Relaxed point defects in Si2S (Cmcm)

Each is one defect in a periodic cell, named by the atoms that it adds and removes. Nearby atoms may have rearranged, and its site needn't be the most stable one. Unless it was free, the lattice is the bulk crystal's, which may come from another functional.

One Si vacancy (S18Si35, charge +2), relaxed in r2SCAN+rVV10:
53
Lattice="0 0 10.4074 -5.8366 -9.4278 0 5.8366 -9.4278 0" pbc="T T T"
S -0.004 -12.834 0.867
Si -1.881 -8.773 0.873
Si 1.882 -8.778 0.862
Si 0.002 -7.34 0.867
Si -3.463 -7.08 0.878
Si 3.474 -7.093 0.856
S -2.031 -3.465 0.868
S 2.023 -3.464 0.865
Si 0.004 -0.719 2.15
Si -3.915 -11.518 2.544
S -1.869 -15.446 2.579
S 1.869 -15.429 2.595
Si 0.001 -11.528 2.608
Si 3.918 -11.518 2.55
Si -1.954 -10.207 2.638
Si 1.958 -10.209 2.631
S 0.004 -6.028 2.592
Si 0.008 -18.148 4.111
S -0.002 -12.854 4.338
Si -1.925 -8.687 4.339
Si 1.929 -8.693 4.335
Si -3.885 -7.404 4.336
Si 3.891 -7.413 4.326
Si 0.004 -7.345 4.345
S -1.87 -3.355 4.322
S 1.847 -3.349 4.321
S -1.881 -15.521 6.061
S 1.876 -15.521 6.081
Si -3.92 -11.468 6.071
Si -0.005 -11.522 6.07
Si 3.912 -11.47 6.071
Si -1.948 -10.183 6.071
Si 1.94 -10.185 6.071
S 0 -6.015 6.071
Si -0.004 -0.682 6.071
S -0.01 -12.854 7.803
Si -1.934 -8.691 7.807
Si 1.921 -8.688 7.802
Si -3.896 -7.413 7.815
Si 3.882 -7.403 7.805
Si -0.007 -7.345 7.797
S -1.854 -3.353 7.819
S 1.862 -3.353 7.821
Si -0.013 -18.148 8.03
S -1.878 -15.431 9.547
Si -0.011 -11.527 9.533
Si -1.966 -10.205 9.511
Si 1.947 -10.21 9.503
S -0.004 -6.028 9.549
S 1.86 -15.444 9.563
Si -3.926 -11.516 9.593
Si 3.908 -11.52 9.596
Si -0.015 -0.719 9.992

One Si vacancy (S18Si35, charge +4), loosely relaxed in r2SCAN+rVV10:
53
Lattice="0 0 10.4074 -5.8366 -9.4278 0 5.8366 -9.4278 0" pbc="T T T"
Si 0.002 -17.981 0.865
S 0 -13.031 0.865
Si -1.567 -7.864 0.894
Si 1.572 -7.87 0.855
Si -3.896 -7.055 0.873
Si 3.9 -7.056 0.86
S -1.775 -3.477 0.859
S 1.771 -3.474 0.874
Si -1.914 -10.226 2.169
Si 1.955 -10.244 2.189
S 0.021 -6.829 2.275
Si 0.012 -11.598 2.481
Si -3.973 -11.515 2.53
Si 3.996 -11.529 2.521
Si 0.008 -0.637 2.585
S -1.931 -15.272 2.652
S 1.942 -15.27 2.661
Si -2.039 -8.791 4.168
Si 2.075 -8.792 4.17
Si 0.014 -18.039 4.345
S -0.017 -12.758 4.31
Si -3.882 -7.281 4.31
Si 3.911 -7.279 4.308
S -1.947 -3.372 4.284
S 1.943 -3.361 4.285
Si 0.019 -7.714 4.366
S -2.104 -15.445 6.068
S 2.107 -15.445 6.072
Si -3.955 -11.524 6.074
Si 3.955 -11.526 6.063
Si -0.001 -11.448 6.069
Si -2.025 -10.236 6.068
Si 2.026 -10.237 6.07
S 0.002 -6.336 6.072
Si 0 -0.691 6.069
Si -0.012 -18.038 7.794
S 0.019 -12.763 7.825
Si -0.017 -7.717 7.775
Si -3.907 -7.28 7.831
Si 3.884 -7.281 7.83
S 1.944 -3.373 7.85
S -1.94 -3.365 7.851
Si -2.073 -8.794 7.971
Si 2.041 -8.792 7.971
S -1.942 -15.271 9.48
S 1.941 -15.274 9.487
Si -3.997 -11.532 9.615
Si 3.974 -11.521 9.608
Si -0.008 -0.639 9.552
Si -0.012 -11.602 9.653
Si -1.958 -10.252 9.941
S -0.018 -6.842 9.874
Si 1.919 -10.235 9.96

One Si vacancy (S18Si35, charge -2), relaxed in r2SCAN+rVV10:
53
Lattice="0 0 10.4074 -5.8366 -9.4278 0 5.8366 -9.4278 0" pbc="T T T"
Si 0.001 -7.371 0.828
S -1.997 -3.374 0.819
S 1.977 -3.365 0.814
S -0.006 -12.814 0.893
Si -1.957 -8.672 0.868
Si 1.951 -8.681 0.882
Si -4.064 -7.583 1.056
Si 4.064 -7.615 1.081
Si 5.829 -9.433 1.734
Si 4.06 -11.265 2.408
Si -4.065 -11.249 2.391
S 2.002 -15.474 2.647
Si -0.004 -11.483 2.637
Si -1.956 -10.175 2.585
Si 1.952 -10.182 2.599
S 0.007 -6.041 2.573
S -1.971 -15.494 2.655
Si -0.003 -18.089 4.114
S -1.837 -3.225 4.182
S 1.828 -3.211 4.166
Si -1.962 -8.676 4.321
Si 1.962 -8.676 4.33
Si 0 -7.372 4.306
S -0.008 -12.833 4.37
Si -3.92 -7.337 4.383
Si 3.923 -7.342 4.407
Si -3.913 -11.451 5.976
Si 3.924 -11.454 5.984
S -0.003 -6.038 6.043
Si 0.007 -0.676 5.977
Si 0.004 -11.495 6.089
Si -1.94 -10.16 6.056
Si 1.95 -10.163 6.062
S -1.938 -15.475 6.178
S 1.924 -15.48 6.162
S -1.924 -3.378 7.709
S 1.94 -3.38 7.699
S 0.005 -12.817 7.83
Si -1.945 -8.691 7.811
Si 1.946 -8.696 7.818
Si 0.002 -7.359 7.785
Si -0.001 -18.181 7.895
Si -3.919 -7.399 7.891
Si 3.919 -7.407 7.899
Si -3.92 -11.514 9.472
Si 3.922 -11.517 9.485
Si -1.96 -10.177 9.544
S 0.013 -6.021 9.502
Si 0 -11.482 9.567
Si 1.963 -10.18 9.553
S -1.812 -15.654 9.714
S 1.852 -15.622 9.688
Si 0.005 -0.767 9.759

One Si vacancy (S18Si35, charge -4), loosely relaxed in r2SCAN+rVV10:
53
Lattice="0 0 10.4074 -5.8366 -9.4278 0 5.8366 -9.4278 0" pbc="T T T"
Si 0.181 -18.024 0.864
S -0.039 -12.758 0.863
Si 1.713 -8.597 0.862
Si -3.245 -7.79 0.864
Si -0.731 -7.835 0.863
Si 3.863 -7.5 0.863
S -1.958 -3.37 0.862
S 1.957 -3.326 0.863
Si -1.96 -9.846 2.244
Si 1.897 -10.151 2.548
S -1.967 -15.529 2.597
Si -3.782 -11.365 2.568
Si -0.136 -11.369 2.568
Si 3.876 -11.446 2.588
S -3.807 -6.209 2.562
S -0.118 -6.215 2.556
Si 0.019 -0.721 2.552
Si 0.007 -18.132 4.329
S -0.056 -12.78 4.291
Si -1.966 -8.77 4.303
Si 1.896 -8.707 4.326
Si -3.856 -7.382 4.331
Si -0.072 -7.376 4.324
Si 3.87 -7.413 4.327
S -1.967 -3.382 4.326
S 1.953 -3.35 4.295
S -1.962 -15.505 6.066
S 1.926 -15.479 6.071
Si -3.896 -11.521 6.069
Si -0.037 -11.516 6.064
Si 3.872 -11.497 6.066
Si -1.969 -10.205 6.067
Si 1.92 -10.187 6.066
S -0.007 -6.049 6.062
Si -0.012 -0.758 6.068
Si 0.01 -18.132 7.806
S -0.047 -12.777 7.836
Si -1.957 -8.77 7.83
Si 1.901 -8.707 7.805
Si -3.854 -7.381 7.808
Si -0.069 -7.377 7.802
Si 3.872 -7.412 7.806
S -1.952 -3.382 7.806
S 1.964 -3.353 7.842
S -1.971 -15.529 9.535
Si 3.882 -11.446 9.544
Si -3.776 -11.366 9.566
Si -0.13 -11.37 9.564
Si 1.903 -10.151 9.583
S -3.819 -6.205 9.575
S -0.128 -6.219 9.573
Si 0.025 -0.721 9.583
Si -1.947 -9.848 9.889

One Si vacancy (S18Si35, charge +1, atomic moments summing to 0.4 μB), relaxed in r2SCAN+rVV10:
53
Lattice="0 0 10.4074 -5.8366 -9.4278 0 5.8366 -9.4278 0" pbc="T T T"
S -0.004 -12.85 0.867
Si -1.869 -8.749 0.872
Si 1.865 -8.745 0.862
Si -3.663 -7.276 0.879
Si -0.002 -7.318 0.867
Si 3.675 -7.286 0.854
S -2.032 -3.451 0.868
S 2.023 -3.454 0.865
Si 0.006 -0.7 2.144
Si -3.909 -11.498 2.537
Si 3.91 -11.493 2.541
S -1.943 -15.46 2.574
S 1.948 -15.447 2.593
Si 0.001 -11.538 2.609
Si -1.939 -10.203 2.624
Si 1.939 -10.199 2.616
S 0 -6.017 2.603
Si 0.006 -18.134 4.113
S -0.002 -12.862 4.341
Si -1.933 -8.691 4.337
Si 1.933 -8.692 4.332
Si -3.887 -7.388 4.32
Si 3.891 -7.394 4.308
Si 0.001 -7.35 4.34
S -1.866 -3.33 4.318
S 1.847 -3.331 4.319
S -1.879 -15.519 6.061
S 1.877 -15.518 6.08
Si -3.919 -11.45 6.071
Si -0.003 -11.53 6.071
Si 3.911 -11.448 6.071
Si -1.94 -10.181 6.072
Si 1.932 -10.179 6.069
S -0.003 -6.02 6.071
Si -0.003 -0.667 6.07
S -0.005 -12.862 7.8
Si -1.938 -8.693 7.809
Si 1.928 -8.69 7.805
Si -3.894 -7.396 7.831
Si 3.884 -7.386 7.822
Si -0.005 -7.35 7.802
S -1.854 -3.328 7.824
S 1.859 -3.333 7.824
Si -0.01 -18.134 8.028
S -1.956 -15.447 9.548
Si -0.008 -11.538 9.533
Si -1.947 -10.201 9.524
Si 1.93 -10.201 9.519
S -0.007 -6.018 9.539
S 1.937 -15.46 9.567
Si -3.919 -11.495 9.601
Si 3.9 -11.494 9.606
Si -0.012 -0.699 9.998

One Si vacancy (S18Si35, charge +3, atomic moments summing to 0.5 μB), loosely relaxed in r2SCAN+rVV10:
53
Lattice="0 0 10.4074 -5.8366 -9.4278 0 5.8366 -9.4278 0" pbc="T T T"
Si -0.014 -18.005 0.849
S -1.788 -3.481 0.844
S 0.019 -13.011 0.855
Si -1.553 -7.832 0.915
Si -3.906 -7.078 0.868
Si 3.868 -7.09 0.865
S 1.785 -3.464 0.878
Si 1.529 -7.847 1.066
Si 1.881 -10.102 2.073
Si -1.938 -10.232 2.187
S -0.054 -6.674 2.373
Si 0.021 -11.554 2.454
Si -3.999 -11.51 2.543
Si 3.902 -11.482 2.467
Si -0.037 -0.653 2.574
S -1.895 -15.292 2.661
S 1.905 -15.293 2.657
Si -2.027 -8.782 4.183
Si 2.044 -8.797 4.187
S -1.99 -3.341 4.23
Si -0.007 -18.059 4.338
S 0.01 -12.725 4.279
Si -3.898 -7.309 4.302
Si 3.889 -7.297 4.317
S 1.946 -3.36 4.297
Si 0.014 -7.662 4.399
Si 3.941 -11.542 6.035
S -2.077 -15.454 6.077
S 2.089 -15.469 6.065
Si -3.945 -11.517 6.083
Si 0.01 -11.443 6.06
Si -2.012 -10.227 6.079
Si 2.025 -10.223 6.07
S -0.022 -6.313 6.132
Si -0.008 -0.71 6.06
Si -0.008 -18.062 7.791
S -0.02 -12.774 7.8
Si 0.018 -7.719 7.812
Si -3.904 -7.301 7.83
Si 3.884 -7.304 7.834
S -1.862 -3.443 7.774
S 1.978 -3.361 7.861
Si -2.049 -8.787 7.995
Si 2.059 -8.824 7.975
S -1.935 -15.299 9.487
S 1.926 -15.287 9.482
Si 3.99 -11.588 9.531
Si 0.001 -0.675 9.54
Si 0.048 -11.595 9.625
Si -3.95 -11.512 9.623
Si 2.026 -10.311 9.854
S 0.034 -6.869 9.934
Si -1.901 -10.229 9.98

One Si vacancy (S18Si35, charge -1, atomic moments summing to 0.5 μB), loosely relaxed in r2SCAN+rVV10:
53
Lattice="0 0 10.4074 -5.8366 -9.4278 0 5.8366 -9.4278 0" pbc="T T T"
Si 0.008 -7.351 0.836
S 1.96 -3.372 0.815
S -1.956 -3.348 0.835
S 0.002 -12.823 0.887
Si -1.932 -8.704 0.866
Si 1.962 -8.672 0.872
Si -4.011 -7.579 1.037
Si 4.066 -7.577 1.068
Si 5.834 -9.429 1.733
Si -4.064 -11.281 2.401
Si 4.014 -11.274 2.429
S 1.959 -15.506 2.632
Si -0.007 -11.504 2.63
Si -1.962 -10.184 2.594
Si 1.933 -10.151 2.601
S 0 -6.032 2.579
S -1.957 -15.484 2.652
Si -0.02 -18.094 4.126
S -1.801 -3.207 4.177
S 1.812 -3.227 4.167
Si -1.957 -8.682 4.326
Si 1.958 -8.664 4.343
Si -0.004 -7.361 4.315
S 0.006 -12.842 4.364
Si -3.92 -7.357 4.391
Si 3.917 -7.328 4.412
Si -3.912 -11.466 5.983
Si 3.919 -11.444 6.002
S -0.005 -6.025 6.046
Si 0.009 -0.687 5.984
Si 0.005 -11.506 6.089
Si -1.94 -10.173 6.057
Si 1.942 -10.161 6.067
S -1.932 -15.458 6.174
S 1.916 -15.481 6.153
S -1.915 -3.374 7.72
S 1.935 -3.397 7.701
S 0.008 -12.83 7.828
Si -1.939 -8.695 7.806
Si 1.943 -8.682 7.817
Si -0.002 -7.349 7.785
Si -0.005 -18.169 7.888
Si -3.915 -7.41 7.872
Si 3.916 -7.391 7.892
Si -3.914 -11.527 9.463
Si 3.922 -11.498 9.483
Si -1.956 -10.191 9.531
Si 1.959 -10.173 9.547
S -0.004 -6.013 9.51
Si 0.006 -11.494 9.559
S -1.804 -15.632 9.709
S 1.809 -15.646 9.695
Si 0.022 -0.761 9.746

One Si vacancy (S18Si35, charge -3, atomic moments summing to 0.4 μB), loosely relaxed in r2SCAN+rVV10:
53
Lattice="0 0 10.4074 -5.8366 -9.4278 0 5.8366 -9.4278 0" pbc="T T T"
Si 1.743 -8.588 0.849
Si -0.577 -7.63 0.818
Si 0.164 -18.014 0.875
S 0.03 -12.847 0.858
Si -3.36 -7.619 0.902
Si 3.871 -7.483 0.864
S -1.962 -3.372 0.862
S 1.877 -3.418 0.868
Si -2.002 -10.013 2.168
Si -0.112 -11.446 2.54
Si 1.875 -10.15 2.536
S -1.961 -15.513 2.594
S 2.001 -15.545 2.591
Si -3.856 -11.456 2.561
Si 3.857 -11.442 2.579
S -0.086 -6.137 2.55
Si 0.002 -0.723 2.556
Si -1.971 -8.774 4.2
Si 0.004 -18.128 4.328
S -0.063 -12.79 4.302
Si 1.899 -8.702 4.31
Si -3.864 -7.379 4.315
Si -0.069 -7.385 4.283
Si 3.871 -7.402 4.318
S -1.977 -3.361 4.325
S 1.949 -3.37 4.32
S -0.072 -6.086 6.049
S -1.962 -15.507 6.066
S 1.985 -15.515 6.083
Si -3.892 -11.503 6.072
Si -0.038 -11.502 6.062
Si 3.872 -11.477 6.066
Si -1.966 -10.165 6.065
Si 1.913 -10.172 6.058
Si -0.005 -0.745 6.075
Si 0.012 -18.13 7.823
S -0.047 -12.796 7.815
Si 1.907 -8.701 7.805
Si -3.858 -7.385 7.85
Si -0.063 -7.381 7.814
Si 3.877 -7.403 7.814
S -1.949 -3.362 7.806
S 1.973 -3.359 7.833
Si -1.956 -8.774 7.932
S -1.966 -15.515 9.539
S -0.096 -6.123 9.541
S 1.995 -15.559 9.58
Si -0.072 -11.453 9.574
Si -3.807 -11.441 9.596
Si 3.892 -11.442 9.553
Si 1.91 -10.154 9.577
Si 0.039 -0.723 9.597
Si -1.919 -10.002 9.973

One S vacancy (S17Si36, charge -2), relaxed in r2SCAN+rVV10:
53
Lattice="0 0 10.4074 -5.8366 -9.4278 0 5.8366 -9.4278 0" pbc="T T T"
Si 0.003 -18.107 0.864
Si -1.926 -8.736 0.866
Si 1.931 -8.736 0.86
Si -3.862 -7.392 0.865
Si 0.002 -7.388 0.863
Si 3.867 -7.394 0.861
S -1.994 -3.358 0.861
S 1.998 -3.359 0.863
Si -0.011 -11.732 2.454
S -1.943 -15.462 2.58
S 1.94 -15.458 2.582
Si -3.846 -11.443 2.598
Si 3.836 -11.442 2.597
Si -1.835 -10.205 2.619
Si 1.824 -10.207 2.613
S 0.005 -6.037 2.59
Si -0.003 -0.739 2.596
Si 0.002 -18.095 4.322
Si -1.952 -8.678 4.315
Si 1.948 -8.684 4.315
Si 0 -7.359 4.337
Si -3.88 -7.344 4.334
Si 3.879 -7.348 4.332
S -1.952 -3.359 4.333
S 1.927 -3.359 4.333
S -0.025 -12.843 4.398
S -1.924 -15.441 6.067
S 1.928 -15.44 6.067
Si -3.874 -11.458 6.066
Si 0.002 -11.531 6.066
Si 3.877 -11.458 6.067
Si -1.92 -10.147 6.066
Si 1.924 -10.148 6.067
S 0.002 -6.016 6.067
Si 0.002 -0.717 6.067
S 0.028 -12.842 7.734
Si 0.002 -18.095 7.812
Si -1.944 -8.685 7.82
Si 1.956 -8.68 7.819
Si 0.004 -7.36 7.797
Si -3.875 -7.347 7.802
Si 3.883 -7.346 7.799
S -1.924 -3.361 7.799
S 1.955 -3.359 7.8
Si -3.833 -11.442 9.535
Si 3.85 -11.444 9.533
Si -1.82 -10.207 9.522
Si 1.838 -10.207 9.516
S 0 -6.038 9.543
Si 0.007 -0.739 9.539
S -1.936 -15.46 9.551
S 1.948 -15.46 9.553
Si 0.013 -11.735 9.682

One interstitial Si atom (S18Si37, charge +2), loosely relaxed in r2SCAN+rVV10:
55
Lattice="0 0 10.4074 -5.8366 -9.4278 0 5.8366 -9.4278 0" pbc="T T T"
Si 1.94 -5.645 0.708
S 1.959 -3.286 0.828
Si 0.091 -18.189 0.858
S -0.005 -12.83 0.863
Si -2.04 -8.762 0.86
Si 1.945 -8.674 0.874
Si -0.107 -7.481 0.897
Si 3.996 -7.479 0.897
Si -3.892 -7.325 0.863
S -1.939 -3.402 0.859
S -1.809 -15.483 2.571
S 1.947 -15.448 2.593
Si 0.008 -11.516 2.604
Si 3.88 -11.517 2.6
Si -1.933 -10.19 2.626
Si 1.944 -10.173 2.602
S -0.133 -6.059 2.572
Si -0.012 -0.765 2.622
Si -3.891 -11.474 2.716
Si 0.011 -18.111 4.34
S 0.005 -12.835 4.335
Si -1.955 -8.681 4.344
Si 1.947 -8.676 4.329
Si -3.89 -7.341 4.335
S -1.961 -3.408 4.332
S 1.937 -3.445 4.35
Si -0.005 -7.366 4.366
Si 3.899 -7.365 4.362
S -1.94 -15.432 6.061
S 1.946 -15.438 6.062
Si -3.893 -11.51 6.062
Si 0.002 -11.507 6.068
Si 3.884 -11.506 6.064
Si -1.94 -10.179 6.071
Si 1.943 -10.168 6.062
S 0 -6.001 6.066
Si -0.009 -0.752 6.069
Si 0.006 -18.093 7.791
S 0.019 -12.833 7.802
Si -1.952 -8.665 7.793
Si 1.945 -8.687 7.804
Si 0.009 -7.363 7.751
Si 3.884 -7.365 7.751
Si -3.891 -7.33 7.793
S -1.964 -3.404 7.799
S 1.951 -3.441 7.773
Si -3.891 -11.451 9.392
S 1.944 -15.441 9.54
Si 0.01 -11.514 9.532
Si 3.878 -11.512 9.529
Si -1.929 -10.182 9.498
Si 1.944 -10.165 9.546
Si -0.018 -0.756 9.496
S -1.877 -15.476 9.585
S -0.074 -6.046 9.588

One interstitial Si atom (S18Si37, charge +4), relaxed in r2SCAN+rVV10:
55
Lattice="0 0 10.4074 -5.8366 -9.4278 0 5.8366 -9.4278 0" pbc="T T T"
S -0.049 -12.849 0.841
Si 0.066 -18.154 0.85
Si -1.936 -13.986 0.858
Si 1.86 -8.738 0.878
Si -1.951 -8.637 0.863
Si 3.876 -7.55 0.863
Si -3.89 -7.305 0.862
Si -0.013 -7.304 0.867
S -1.946 -3.475 0.864
S 2.01 -3.418 0.877
S -1.826 -15.45 2.445
S 1.941 -15.407 2.587
Si 3.895 -11.587 2.605
Si 1.967 -10.233 2.592
Si -1.941 -10.098 2.612
S 0.054 -5.98 2.593
Si -0.018 -0.797 2.574
Si -0.036 -11.452 2.73
Si -3.849 -11.444 2.739
Si 0.088 -18.138 4.301
Si 1.89 -8.7 4.299
Si -1.933 -8.612 4.35
Si -3.872 -7.284 4.328
Si 0.007 -7.284 4.337
S -1.944 -3.447 4.347
S -0.035 -12.85 4.359
S 1.96 -3.414 4.368
Si 3.9 -7.539 4.498
S -1.941 -15.518 6.069
S 1.894 -15.404 6.062
Si -3.85 -11.484 6.072
Si -0.032 -11.48 6.06
Si 3.895 -11.541 6.068
Si 1.976 -10.165 6.07
Si -1.942 -10.118 6.066
S 0.062 -5.974 6.071
Si -0.018 -0.743 6.067
Si 3.909 -7.522 7.657
Si 0.071 -18.132 7.834
S -0.016 -12.837 7.764
Si 1.88 -8.702 7.836
Si -1.944 -8.612 7.783
Si -3.885 -7.286 7.796
Si -0.005 -7.284 7.805
S -1.946 -3.447 7.788
S 1.98 -3.422 7.777
Si -3.854 -11.448 9.406
Si -0.038 -11.441 9.393
S 1.888 -15.41 9.541
Si 3.89 -11.588 9.53
Si -1.947 -10.097 9.521
S -0.008 -5.981 9.548
Si -0.022 -0.801 9.546
Si 1.968 -10.225 9.556
S 3.703 -6.028 9.68

One interstitial Si atom (S18Si37, charge -2), loosely relaxed in r2SCAN+rVV10:
55
Lattice="0 0 10.4074 -5.8366 -9.4278 0 5.8366 -9.4278 0" pbc="T T T"
S 0.061 -13.362 0.277
S -1.456 -3.454 0.736
Si -0.064 -18.12 0.85
S -3.776 -12.742 0.849
Si -3.903 -7.422 0.82
Si 3.857 -7.313 0.794
Si -1.931 -8.715 0.853
Si 1.922 -8.642 0.915
Si -0.012 -7.34 0.884
Si 1.353 -12.043 1.37
S 1.949 -15.472 2.53
S -1.974 -15.398 2.547
Si 3.472 -11.664 2.47
Si -0.268 -0.815 2.539
Si -4.016 -11.408 2.571
Si -2.03 -10.113 2.641
S -0.004 -6.006 2.627
Si 1.935 -9.843 2.874
Si 0.019 -11.162 2.953
Si -0.076 -18.104 4.231
Si -1.998 -8.6 4.336
Si -3.948 -7.339 4.299
S -2.057 -3.402 4.319
S 1.873 -3.335 4.304
S -0.085 -12.777 4.385
Si -0.038 -7.27 4.418
Si 3.919 -7.196 4.367
Si 1.974 -8.429 4.59
S 1.947 -15.454 6.041
Si 3.825 -11.461 6.005
Si -3.943 -11.432 6.033
Si -0.034 -11.425 6.01
Si -1.976 -10.125 6.032
Si -0.062 -0.694 6.006
S -1.766 -15.282 6.066
Si 1.919 -10.09 6.164
S -0.078 -5.977 6.179
S -0.088 -12.837 7.59
Si 0.007 -18.06 7.736
Si -3.827 -7.409 7.74
Si 3.882 -7.301 7.731
S -1.977 -3.372 7.73
Si -1.866 -8.711 7.809
S 1.895 -3.33 7.773
Si 0.101 -7.395 7.86
Si 2.057 -8.748 8.033
Si -0.021 -11.683 9.382
S 2.011 -15.543 9.477
S -1.979 -15.415 9.48
Si 3.961 -11.551 9.514
Si -3.902 -11.426 9.514
Si -1.896 -10.223 9.532
Si -0.02 -0.679 9.465
S -0.044 -6.023 9.554
Si 1.897 -10.439 9.907

One interstitial Si atom (S18Si37, charge -4), loosely relaxed in r2SCAN+rVV10:
55
Lattice="0 0 10.4074 -5.8366 -9.4278 0 5.8366 -9.4278 0" pbc="T T T"
Si 0.213 -7.275 0.6
S 2.054 -4.138 0.661
Si -1.81 -8.606 0.836
Si -0.051 -18.117 0.9
S -0.036 -12.815 0.921
Si -3.88 -7.431 0.906
S -1.908 -3.396 0.938
Si 1.9 -8.854 1.138
Si 3.783 -7.494 1.196
Si -3.895 -11.46 2.401
S 0.134 -6.017 2.48
S 1.993 -15.471 2.637
Si -1.977 -10.09 2.584
Si -0.096 -11.525 2.694
Si 3.928 -11.518 2.704
Si 0.03 -0.724 2.653
S -1.76 -15.476 2.765
Si 1.903 -10.369 2.783
Si 0.046 -7.314 4.233
Si -1.892 -8.655 4.345
S 1.892 -3.343 4.269
Si 0.017 -18.126 4.389
Si 1.954 -8.702 4.351
Si -3.866 -7.37 4.376
Si 3.933 -7.405 4.36
S -0.11 -12.82 4.46
S -1.981 -3.391 4.471
S -1.992 -15.423 5.923
S 0.084 -5.941 5.928
Si -3.926 -11.531 6.04
S 1.939 -15.472 6.125
Si -0.034 -11.405 6.139
Si -2.024 -10.165 6.053
Si 0 -0.753 6.105
Si 3.842 -11.409 6.15
Si 1.895 -10.036 6.202
Si 3.875 -7.309 7.617
Si -0.16 -7.287 7.661
Si -0.081 -18.155 7.845
Si -1.991 -8.737 7.807
Si -3.955 -7.431 7.842
S 1.942 -3.358 7.781
S 0.096 -12.72 7.855
S -1.966 -3.322 7.869
Si 1.865 -8.526 7.968
S -1.845 -15.066 8.898
S -0.601 -5.969 9.286
S 1.755 -15.52 9.579
Si 0.023 -11.397 9.618
Si 3.942 -11.429 9.623
Si -1.993 -10.169 9.579
Si 2.004 -10.093 9.647
Si 0.11 -0.764 9.593
Si -3.838 -11.689 9.802
Si 2.436 -6.167 10.275

One interstitial Si atom (S18Si37, charge +1, atomic moments summing to 0.3 μB), loosely relaxed in r2SCAN+rVV10:
55
Lattice="0 0 10.4074 -5.8366 -9.4278 0 5.8366 -9.4278 0" pbc="T T T"
Si 1.935 -5.589 0.719
S 1.987 -3.268 0.828
Si 0.066 -18.179 0.855
S 0.004 -12.828 0.86
Si -2.02 -8.755 0.861
Si 1.942 -8.682 0.875
Si -0.082 -7.459 0.896
Si 3.965 -7.457 0.898
Si -3.894 -7.346 0.863
S -1.939 -3.399 0.86
S -1.847 -15.471 2.578
S 1.942 -15.46 2.593
Si -0.001 -11.512 2.605
Si 3.874 -11.506 2.598
Si -1.941 -10.182 2.627
Si 1.933 -10.169 2.609
S -0.117 -6.069 2.59
Si -0.025 -0.749 2.626
Si -3.903 -11.445 2.723
Si -0.009 -18.112 4.349
S 0.005 -12.836 4.336
Si 1.931 -8.672 4.337
Si -3.902 -7.356 4.336
S 1.967 -3.467 4.319
S -1.951 -3.407 4.325
Si -1.969 -8.697 4.355
Si -0.031 -7.375 4.382
Si 3.886 -7.36 4.376
Si -3.888 -11.546 6.049
S -1.959 -15.426 6.068
S 1.943 -15.445 6.062
Si 0.002 -11.504 6.07
Si 3.891 -11.505 6.06
Si -1.956 -10.196 6.075
Si 1.947 -10.17 6.062
S 0.002 -5.995 6.066
Si 0.015 -0.772 6.056
Si 0.019 -7.362 7.744
Si 3.914 -7.38 7.744
Si 0.024 -18.12 7.774
S 0.014 -12.834 7.806
Si -1.934 -8.672 7.783
Si 1.963 -8.684 7.795
Si -3.881 -7.349 7.79
S 1.933 -3.458 7.788
S -1.961 -3.408 7.797
Si -3.886 -11.435 9.383
S 1.947 -15.457 9.538
Si 0.014 -11.504 9.532
Si 3.882 -11.508 9.526
Si -1.923 -10.173 9.498
Si 1.95 -10.159 9.54
Si -0.014 -0.752 9.498
S -1.907 -15.487 9.572
S -0.04 -6.034 9.599

One interstitial Si atom (S18Si37, charge +3, atomic moments summing to 0.5 μB), loosely relaxed in r2SCAN+rVV10:
55
Lattice="0 0 10.4074 -5.8366 -9.4278 0 5.8366 -9.4278 0" pbc="T T T"
Si 0.048 -18.137 0.866
Si -1.946 -13.977 0.863
S -0.045 -12.813 0.857
Si -1.946 -8.651 0.864
Si 1.896 -8.709 0.861
Si 3.89 -7.468 0.862
Si -3.887 -7.321 0.866
Si -0.004 -7.321 0.862
S -1.945 -3.449 0.863
S 1.991 -3.385 0.87
S -1.939 -15.408 2.486
S 1.928 -15.429 2.596
Si 3.895 -11.566 2.611
Si 1.982 -10.192 2.591
Si -1.943 -10.107 2.616
S 0.025 -6.001 2.593
Si -0.025 -0.768 2.596
Si -3.864 -11.439 2.733
Si -0.018 -11.435 2.729
Si 0.055 -18.141 4.35
S -0.025 -12.86 4.337
Si 1.894 -8.713 4.342
Si -3.891 -7.311 4.342
Si 0.004 -7.31 4.338
S -1.943 -3.446 4.339
S 1.989 -3.435 4.342
Si -1.943 -8.633 4.361
Si 3.889 -7.52 4.566
S -1.943 -15.433 6.067
S 1.912 -15.416 6.069
Si -3.859 -11.521 6.067
Si -0.028 -11.521 6.068
Si 3.893 -11.541 6.067
Si -1.943 -10.156 6.067
Si 1.934 -10.225 6.067
S 0.038 -5.988 6.066
Si 0.015 -0.796 6.066
Si 3.899 -7.516 7.574
Si 0.055 -18.141 7.792
S -0.042 -12.863 7.793
Si 1.896 -8.712 7.783
Si -1.943 -8.634 7.774
Si -3.891 -7.312 7.796
Si 0.004 -7.311 7.793
S -1.948 -3.446 7.795
S 1.969 -3.432 7.798
Si -3.872 -11.435 9.405
Si -0.026 -11.439 9.402
S 1.923 -15.43 9.541
Si 3.888 -11.566 9.524
Si 1.972 -10.195 9.538
Si -1.947 -10.107 9.519
S 0.02 -6.002 9.538
Si -0.035 -0.765 9.543
S -1.957 -15.409 9.643
